Relaxed structures: amorphous Sb25Ga15Se60

A learned potential made each cell by melting and quenching, and DFT then relaxed it at 0 K.

A cell of the glass, with its volume free (15 Ga, 25 Sb and 60 Se atoms), relaxed in r2SCAN+rVV10:
100
Lattice="14.1702 0 0 0 14.1702 0 0 0 14.1702" pbc="T T T"
Sb 9.945 11.101 0.449
Se 11.231 8.869 0.64
Se 1.36 12.986 0.705
Se 8.65 0.612 0.987
Sb 3.933 7.979 1.115
Se 1.565 3.179 1.156
Se 11.633 3.477 1.369
Sb 6.108 12.11 1.365
Se 7.779 10.001 1.487
Sb 3.664 4.626 1.569
Sb 11.158 0.445 1.813
Se 1.17 9.667 1.804
Se 5.727 3.036 1.923
Sb 9.043 3.669 1.957
Se 9.031 6.34 2.48
Se 0.151 6.077 2.737
Se 11.047 11.938 2.671
Sb 0.268 1.21 2.92
Se 4.459 10.889 2.939
Sb 1.744 12.126 3.159
Se 2.835 0.586 3.458
Sb 11.295 7.342 3.468
Se 6.64 13.62 3.615
Ga 0.711 8.145 3.701
Se 5.94 7.227 4.073
Sb 8.704 11.143 4.123
Se 10.499 1.718 4.206
Se 3.271 4.165 4.222
Se 13.768 13.234 4.421
Ga 0.923 4.82 4.592
Se 2.842 8.531 4.753
Ga 5.257 12.087 4.869
Se 14.089 2.687 5.046
Sb 8.213 6.418 5.079
Se 9.75 8.882 5.073
Se 13.275 9.102 5.216
Ga 5.025 5.441 5.314
Se 6.919 3.855 5.443
Se 11.373 5.555 5.372
Sb 8.588 0.808 5.609
Sb 2.089 0.666 6.014
Se 6.609 10.432 5.994
Se 9.817 12.601 6.215
Sb 1.226 10.751 6.34
Ga 12.768 7.089 6.565
Se 3.581 12.555 6.557
Se 4.265 1.973 6.66
Ga 2.542 7.346 6.822
Se 0.669 5.785 6.867
Se 4.455 6.112 7.548
Ga 7.922 11.752 7.549
Se 9.585 2.337 7.669
Ga 7.636 3.891 7.795
Se 13.499 11.566 8.113
Se 8.226 6.175 8.198
Se 11.471 8.244 8.245
Se 2.23 9.279 8.335
Se 6.882 13.806 8.329
Se -0.001 1.276 8.495
Sb 3.669 3.42 8.706
Sb 4.998 10.039 9.074
Se 8.221 10.025 9.172
Ga 8.96 0.614 9.298
Ga 10.284 6.39 9.419
Se 10.751 13.206 9.412
Sb 1.462 13.517 9.367
Se 11.831 4.556 9.495
Se 6.1 3.275 9.565
Sb 13.468 9.474 9.72
Se 1.208 6.546 10.121
Se 3.344 1.13 10.311
Ga 9.569 11.473 10.549
Se 4.571 7.991 10.741
Sb 12.732 1.247 10.791
Se 4.314 11.755 10.863
Sb 5.773 13.955 10.924
Ga 13.561 5.284 10.984
Se 8.689 1.829 11.321
Se 9.16 7.173 11.417
Se 11.593 10.317 11.506
Se 0.109 13.473 11.569
Ga 2.178 7.981 11.794
Se 1.262 10.256 11.915
Se 14.141 3.144 12.102
Se 7.993 12.326 12.211
Ga 10.989 8.09 12.539
Sb 6.276 8.934 12.643
Ga 9.329 0.114 12.847
Se 3.954 3.948 12.78
Sb 2.388 1.815 12.997
Sb 11.068 3.989 13.01
Se 12.612 6.283 13.027
Se 11.645 13.911 13.287
Sb 6.068 2.514 13.568
Se 4.682 0.247 13.659
Se 8.663 4.662 13.712
Se 2.07 6.859 13.839
Se 4.327 10.17 13.838
Se 6.01 6.848 14.102
Sb 14.014 10.938 14.095

A cell of the glass, with its volume free (15 Ga, 25 Sb and 60 Se atoms), relaxed in r2SCAN+rVV10:
100
Lattice="14.2337 0 0 0 14.2337 0 0 0 14.2337" pbc="T T T"
Ga 1.43 2.033 0.151
Se 13.648 5.737 0.772
Se 6.154 11.304 0.751
Se 5.892 4.636 0.98
Se 2.904 3.495 1.248
Ga 7.61 13.186 1.314
Se 14.041 0.768 1.38
Se 9.319 9.095 1.54
Ga 10.096 11.384 1.566
Se 6.217 0.851 1.678
Ga 8.07 5.219 1.676
Se 12.479 11.516 1.698
Sb 11.66 1.799 1.969
Sb 1.734 5.635 2.015
Sb 4.242 13.182 1.994
Se 8.956 3.113 2.507
Se 1.934 11.289 2.469
Se 4.501 8.63 2.62
Sb 12.679 4.387 2.742
Sb 12.215 8.375 2.975
Sb 6.897 10.188 2.995
Se 8.758 12.396 3.317
Se 3.006 0.859 3.552
Sb 4.958 5.952 3.583
Se 7.514 6.596 3.638
Se 11.073 6.109 3.709
Sb 0.913 13.457 3.861
Se 0.596 4.382 4.07
Sb 3.298 10.166 4.358
Se 5.258 12.01 4.364
Se 5.544 3.278 4.518
Se 0.21 8.383 4.525
Se 10.67 9.52 4.687
Sb 8.238 3.561 4.986
Sb 11.321 0.708 5.078
Se 8.286 0.925 5.165
Se 13.967 1.279 5.607
Se 11.165 3.259 5.66
Se 12.973 11.987 5.758
Ga 3.383 0.646 5.969
Se 4.04 6.381 6.168
Sb 8.997 7.16 6.341
Se 6.947 8.899 6.325
Se 2.167 12.796 6.269
Se 2.426 2.732 6.686
Sb 4.811 3.627 7.036
Sb 14.06 8.276 7.008
Se 9.629 11.673 6.975
Se 12.732 6.074 7.194
Sb 11.685 10.106 7.172
Sb 14.03 13.644 7.43
Sb 7.786 0.101 7.597
Se 5.195 0.835 7.564
Ga 5.787 7.13 7.639
Se 11.115 0.262 7.841
Se 7.595 5.549 7.849
Se 2.877 9.787 8.06
Ga 8.223 10.109 8.054
Sb 10.948 2.782 8.358
Se 9.855 8.357 8.588
Se 13.744 3.025 8.655
Se 8.041 2.243 9.083
Se 1.998 5.538 9.124
Se 6.659 11.365 9.31
Ga 2.677 7.871 9.496
Sb 13.58 5.462 9.588
Ga 4.684 10.094 9.666
Se 12.546 11.004 9.759
Se 5.105 7.66 9.932
Se 2.196 0.814 10.174
Se 9.477 13.154 10.52
Se 3.796 2.517 10.718
Ga 0.113 1.842 10.773
Sb 12.831 8.635 10.756
Sb 1.564 11.298 10.903
Se 10.756 4.684 10.96
Ga 8.217 0.863 11.119
Se 1.239 8.632 11.348
Ga 2.559 4.498 11.431
Se 6.535 4.694 11.385
Se 12.351 0.728 11.483
Se 3.963 11.078 11.732
Se 9.561 9.523 11.82
Se 6.101 14.206 11.816
Sb 8.009 11.604 12.012
Ga 8.69 4.522 12.281
Se 0.525 3.517 12.463
Sb 11.596 2.848 12.787
Se 3.202 6.23 12.866
Se 9.022 2.186 13.083
Ga 5.588 5.982 13.197
Se 12.719 8.799 13.337
Sb 12.524 11.415 13.31
Se 0.81 11.958 13.299
Sb 5.089 1.775 13.384
Se 6.179 8.259 13.445
Ga 8.519 8.279 13.607
Se 2.975 0.259 13.722
Se 9.478 12.984 14.038
Se 9.506 5.999 14.091

A cell of the glass, with its volume free (15 Ga, 25 Sb and 60 Se atoms), relaxed in r2SCAN+rVV10:
100
Lattice="14.3256 0 0 0 14.3256 0 0 0 14.3256" pbc="T T T"
Sb 14.167 9.668 0
Se 13.651 0.877 0.084
Se 12.461 6.927 0.291
Se 4.628 9.774 0.389
Sb 1.616 2.124 0.517
Sb 0.574 5.904 0.452
Se 12.565 11.464 1.05
Se 5.441 13.786 1.197
Se 10.118 1.903 1.578
Se 3.521 4.73 1.611
Se 7.968 10.787 1.624
Se 7.284 5.68 1.768
Sb 2.951 11.65 1.758
Sb 10.76 4.465 2.005
Sb 5.803 3.685 2.404
Se 1.639 9.429 2.431
Sb 6.059 9.319 2.525
Se 13.127 3.671 2.847
Se 9.768 8.032 2.771
Sb 12.206 1.208 2.995
Se 1.24 13.218 3.412
Ga 5.898 13.153 3.448
Sb 3.635 6.239 3.756
Ga 8.338 6.382 3.804
Se 8.211 13.535 3.924
Sb 14.216 10.603 4.027
Se 4.78 11.115 4.057
Sb 8.562 2.025 4.201
Se 13.112 8.081 4.168
Se 4.612 0.71 4.482
Se 9.812 4.599 4.526
Se 10.839 11.277 4.483
Se 1.391 5.474 4.684
Se 5.254 4.46 4.864
Sb 10.685 8.781 5.088
Se 10.836 1.314 5.238
Ga 2.502 14.019 5.24
Se 7.481 7.788 5.586
Se 1.668 9.71 5.891
Se 0.908 1.425 6.051
Sb 9.374 12.721 6.306
Sb 0.331 7.357 6.423
Ga 5.917 0.796 6.548
Sb 5.142 7.105 6.629
Se 7.749 2.259 6.667
Sb 2.522 3.366 6.905
Se 12.49 5.099 6.867
Se 13.415 12.517 7.096
Se 3.192 12.629 7.12
Se 6.621 12.867 7.215
Se 5.194 9.699 7.461
Ga 1.089 11.382 7.57
Se 9.382 10.434 7.716
Sb 8.516 5.277 7.771
Ga 14.247 0.213 8.059
Se 4.484 1.891 8.161
Se 2.571 7.019 8.315
Se 12.888 8.745 8.454
Ga 13.342 3.702 8.635
Se 6.067 5.737 8.659
Ga 11.912 6.523 8.714
Se 12.326 1.511 8.784
Sb 7.466 9.17 8.897
Ga 3.349 14.274 8.968
Se 1.342 3.767 9.135
Ga 3.53 9.021 9.154
Se 9.667 7.108 9.285
Se 9.146 3.338 9.367
Ga 6.999 13.125 9.597
Se 1.742 10.614 9.788
Se 9.04 14.254 9.86
Se 1.269 14.253 9.993
Sb 0.288 8.447 10.401
Se 12.673 5.091 10.611
Se 7.2 10.99 10.84
Se 4.885 13.563 10.764
Se 4.264 3.377 11.125
Ga 10.395 4.227 11.185
Se 4.634 8.752 11.219
Sb 13.168 1.311 11.545
Sb 6.684 4.288 11.625
Sb 9.834 11.362 11.596
Se 12.705 13.092 11.592
Sb 3.633 6.403 11.701
Se 12.98 9.836 11.868
Ga 8.935 0.638 12.115
Ga 4.804 1.335 12.145
Sb 11.082 7.495 12.328
Se 10.835 2.178 12.501
Se 9.4 5.471 12.946
Se 7.033 1.928 13.117
Se 0.901 3.949 13.102
Se 5.719 6.086 13.21
Se 2.856 0.5 13.271
Se 9.513 9.323 13.266
Se 1.945 7.631 13.375
Se 1.514 11.654 13.56
Se 9.223 13.029 13.56
Ga 13.74 12.866 13.801
Sb 6.447 11.826 14.136

A cell of the glass, with its volume free (15 Ga, 25 Sb and 60 Se atoms), relaxed in r2SCAN+rVV10:
100
Lattice="14.2762 0 0 0 14.2762 0 0 0 14.2762" pbc="T T T"
Sb 0.589 3.903 0.014
Se 11.152 9.118 0.029
Ga 3.727 0.851 0.076
Ga 7.117 2.204 0.439
Se 2.227 5.803 0.724
Sb 6.92 8.802 0.83
Se 5.864 0.178 1.006
Se 0.467 10.984 0.999
Ga 3.974 4.318 1.308
Se 4.483 8.224 1.388
Ga 12.823 9.695 1.573
Se 2.805 2.286 1.732
Ga 7.11 4.974 1.812
Ga 12.394 13.23 1.791
Se 8.35 6.987 1.952
Se 8.437 3.052 2.237
Se 10.768 0.64 2.276
Se 13.269 3.596 2.369
Se 13.756 7.626 2.433
Se 9.501 11.126 2.573
Se 0.155 14.248 2.647
Se 1.984 10.393 2.816
Sb 8.649 13.602 3.062
Se 11.836 11.289 3.259
Se 5.686 11.618 3.331
Se 5.197 4.88 3.358
Sb 11.712 6.21 3.422
Sb 4.123 13.742 3.483
Ga 4.608 7.228 3.558
Sb 0.865 4.569 3.934
Ga 0.936 8.614 4.133
Sb 13.121 1.47 4.359
Sb 0.315 12.096 4.589
Se 10.55 8.204 4.686
Se 2.593 7.149 4.917
Se 6.228 8.275 5.075
Se 5.666 0.737 5.155
Se 1.219 2.285 5.306
Sb 4.613 10.287 5.302
Se 13.173 5.536 5.46
Sb 8.632 10.905 5.584
Se 9.305 13.386 5.557
Se 2.526 12.925 5.727
Sb 7.492 3.327 5.906
Se 10.004 2.439 6.014
Se 14.269 9.697 6.101
Se 13.031 13.638 6.309
Se 8.372 5.721 6.429
Se 4.82 5.104 6.677
Sb 11.899 8.576 6.826
Se 6.224 11.246 7.186
Sb 10.512 4.573 7.351
Sb 5.181 13.749 7.422
Se 10.42 10.586 7.509
Sb 0.716 0.644 7.612
Se 1.278 5.473 7.915
Sb 5.524 7.075 8.21
Se 13.096 2.411 8.438
Se 3.35 8.636 8.359
Se 3.306 2.035 8.514
Ga 3.403 4.43 8.477
Se 7.407 0.18 8.552
Sb 6.919 2.739 8.748
Se 9.346 3.441 9.556
Ga 14.231 4.295 9.553
Se 8.881 7.337 9.637
Se 0.113 9.212 9.575
Se 12.354 5.667 9.977
Se 3.297 12.037 10.006
Sb 1.976 7.23 10.089
Se 7.826 10.817 10.095
Se 4.492 5.68 10.275
Se 0.594 14.249 10.51
Ga 12.73 1.18 10.566
Se 10.749 14.122 10.587
Ga 2.301 1.74 10.725
Sb 4.681 9.981 10.884
Se 11.55 10.655 10.887
Sb 8.09 5.313 11.149
Se 1.494 3.894 11.379
Sb 8.78 8.935 11.675
Sb 7.316 12.808 11.661
Sb 12.866 8.562 11.819
Sb 0.72 10.47 11.871
Se 4.347 1.199 11.956
Ga 3.628 13.078 12.137
Ga 11.866 4.869 12.171
Se 2.753 8.862 12.403
Se 8.099 1.856 12.529
Se 12.407 2.508 12.565
Se 6.548 7.825 12.639
Se 9.77 5.62 13.03
Se 5.376 11.563 13.027
Sb 10.327 0.619 13.064
Ga 11.05 11.257 13.135
Se 13.318 5.924 13.745
Se 8.911 12.306 13.685
Se 12.79 12.785 13.764
Se 5.864 4.264 14.039
Se 2.153 13.401 13.952

A cell of the glass, with its volume free (15 Ga, 25 Sb and 60 Se atoms), relaxed in r2SCAN+rVV10:
100
Lattice="14.1992 0 0 0 14.1992 0 0 0 14.1992" pbc="T T T"
Se 4.894 7.927 0.034
Se 0.529 9.968 0.027
Se 10.841 10.877 0.224
Se 1.464 6.049 0.439
Ga 7.032 6.695 0.449
Ga 12.485 9.087 0.363
Se 8.604 2.672 0.573
Ga 5.351 10.247 0.627
Se 3.572 11.886 0.792
Se 8.758 8.103 1.195
Sb 11.132 2.476 1.338
Se 6.056 0.034 1.445
Ga 1.478 11.27 1.836
Se 1.491 2.651 2.015
Sb 3.141 4.75 1.986
Se 10.932 4.941 2.081
Ga 8.169 0.866 2.161
Se 0.398 13.521 2.182
Se 6.573 5.244 2.279
Se 6.795 10.542 2.544
Se 12.64 8.071 2.578
Se 9.704 13.294 2.552
Se 3.679 7.818 2.864
Ga 8.776 4.702 3.108
Sb 2.939 0.974 3.261
Se 4.944 2.65 3.747
Sb 5.053 12.102 3.682
Sb 13.059 10.256 3.853
Se 1.416 10.298 4.005
Sb 12.745 13.45 4.011
Se 8.5 2.389 4.135
Sb 6.015 8.023 4.065
Se 1.832 5.009 4.33
Se 12.693 2.021 4.435
Ga 8.851 12.713 4.686
Se 8.671 6.134 5.085
Se 9.193 10.363 5.149
Sb 2.678 7.428 5.248
Se 12.818 5.524 5.398
Sb 10.954 7.436 5.4
Se 4.703 10.032 5.442
Se 6.674 13.451 5.355
Ga 10.459 1.944 5.511
Sb 3.769 3.778 5.782
Se 2.377 1.45 5.889
Se 4.98 6.485 6.077
Se 0.038 13.238 6.213
Ga -0.001 1.438 6.3
Se 12.965 9.471 6.295
Se 10.357 13.814 6.33
Sb 7.737 4.048 6.767
Sb 10.577 10.453 7.343
Sb 6.427 11.196 7.329
Se 10.16 3.312 7.422
Se 9.987 7.961 7.823
Se 6.268 2.012 7.934
Se 1.815 5.317 7.851
Sb 13.39 5.298 7.856
Se 13.554 2.619 8.342
Se 4.368 12.466 8.274
Se 1.732 9.261 8.382
Sb 9.167 0.025 8.733
Se 5.735 8.901 8.74
Se 7.44 5.552 8.848
Sb 13.287 12.096 8.879
Ga 3.806 10.304 9.041
Se 8.511 11.836 9.287
Ga 1.514 3.482 9.408
Sb 5.651 3.798 9.628
Se 3.235 1.88 9.663
Se 11.592 14.035 9.806
Se 0.965 13.516 9.88
Se 10.817 5.463 10.211
Sb 1.564 8.397 10.788
Se 3.582 6.479 10.855
Sb 11.549 7.903 10.858
Se 9.236 2.659 11.059
Se 13.314 10.502 11.1
Se 9.193 8.942 11.274
Se 0.556 4.395 11.387
Sb 5.488 8.262 11.515
Se 3.437 10.126 11.543
Se 5.7 0.305 11.727
Sb 13.754 1.483 11.936
Sb 10.773 12.218 11.937
Ga 3.581 1.572 12.064
Sb 6.905 2.915 12.185
Se 7.432 5.743 12.431
Sb 0.782 12.186 12.35
Sb 10.06 4.686 12.524
Ga 2.469 5.112 12.704
Se 6.859 10.985 13.017
Se 9.297 14.055 13.129
Se 12.298 7.114 13.2
Se 1.689 0.731 13.29
Se 12.779 13.494 13.257
Se 4.182 3.54 13.356
Ga 7.005 13.412 13.54
Se 12.577 3.31 13.565
Ga 8.968 9.581 13.588

A cell of the glass, with its volume free (15 Ga, 25 Sb and 60 Se atoms), relaxed in r2SCAN+rVV10:
100
Lattice="14.2983 0 0 0 14.2983 0 0 0 14.2983" pbc="T T T"
Se 8.287 12.028 0.027
Se 9.04 7.996 0.052
Ga 3.996 8.664 0.282
Sb 3.431 1.578 0.654
Se 12.737 7.528 0.697
Se 13.006 13.653 0.78
Ga 4.625 5.118 1
Sb 7.282 9.75 0.955
Se 4.52 10.884 1.088
Se 6.408 3.539 1.213
Se 1.962 7.725 1.183
Se 13.595 3.738 1.414
Se 5.531 7.337 1.604
Se 5.322 0.087 1.709
Sb 8.207 5.268 1.701
Se 11.749 10.36 2.006
Se 1.686 12.619 2.254
Sb 11.089 12.918 2.388
Sb 1.307 0.839 2.628
Se 9.598 3.144 2.561
Se 2.895 4.527 2.638
Ga 11.899 3.75 3.144
Sb 10.052 8.537 3.326
Sb 2.363 9.339 3.385
Se 8.13 10.314 3.367
Sb 3.851 12.876 3.717
Se 12.492 1.638 4.09
Se 11.957 5.93 4.127
Se 7.945 6.079 4.232
Se 14.243 9.191 4.249
Se 12.585 12.473 4.496
Se 3.054 0.887 4.559
Ga 8.49 3.759 4.73
Sb 4.233 5.155 4.712
Sb 0.18 6.012 4.816
Se 6.438 2.536 4.919
Se 9.142 14.192 5.106
Se 3.46 7.811 5.199
Se 0.568 3.435 5.321
Se 10.712 9.178 5.732
Ga 10.915 1.47 5.845
Se 2.137 11.876 5.924
Ga 7.116 0.724 6.279
Se 5.778 13.035 6.3
Se 2.543 4.186 6.429
Sb 10.843 12.421 6.434
Se 10.045 3.552 6.508
Sb 6.847 9.171 6.464
Sb 0.904 9.536 6.735
Sb 11.213 6.928 7.085
Sb 0.042 13.596 7.081
Se 13.853 6.858 7.268
Se 13.269 11.247 7.675
Se 11.765 0.23 7.808
Se 7.931 7.236 7.928
Se 8.273 10.952 7.891
Se 4.848 9.772 8.042
Sb 3.761 12.67 8.079
Se 5.281 4.217 8.434
Se 3.881 1.18 8.583
Se 7.752 1.272 8.622
Sb 7.823 4.025 8.74
Se 0.173 2.836 8.873
Se 11.389 8.471 9.234
Ga 9.098 8.964 9.173
Sb 4.93 6.592 9.374
Ga 6.478 10.766 9.547
Se 1 13.436 9.565
Se 11.193 4.323 9.686
Se 2.441 6.057 9.715
Se 2.051 10.201 9.679
Ga 5.821 0.598 9.999
Sb 1.818 1.502 10.307
Se 5.262 12.553 10.522
Se 9.232 13.047 10.534
Ga 13.12 3.391 10.834
Ga 2.203 8.094 10.841
Se 7.736 9.459 11.184
Sb 14.208 10.708 11.167
Se 7.781 4.344 11.402
Sb 10.01 5.768 11.461
Sb 9.014 1.056 11.707
Se 14.208 8.057 11.674
Se 12.716 1.168 11.812
Se 6.381 1.253 12.235
Se 0.073 4.844 12.247
Sb 5.708 6.394 12.192
Se 4.183 8.763 12.195
Ga 9.136 11.346 12.174
Se 11.321 10.404 12.268
Se 3.736 4.992 13.072
Se 2.924 14.091 13.13
Se 10.576 4.467 13.637
Se 0.87 11.028 13.583
Sb 5.269 13.004 13.669
Ga 12.831 5.248 13.985
Ga 0.297 8.771 14.002
Se 9.424 0.477 14.178
Sb 11.882 1.574 14.194
Ga 11.06 9.217 14.257
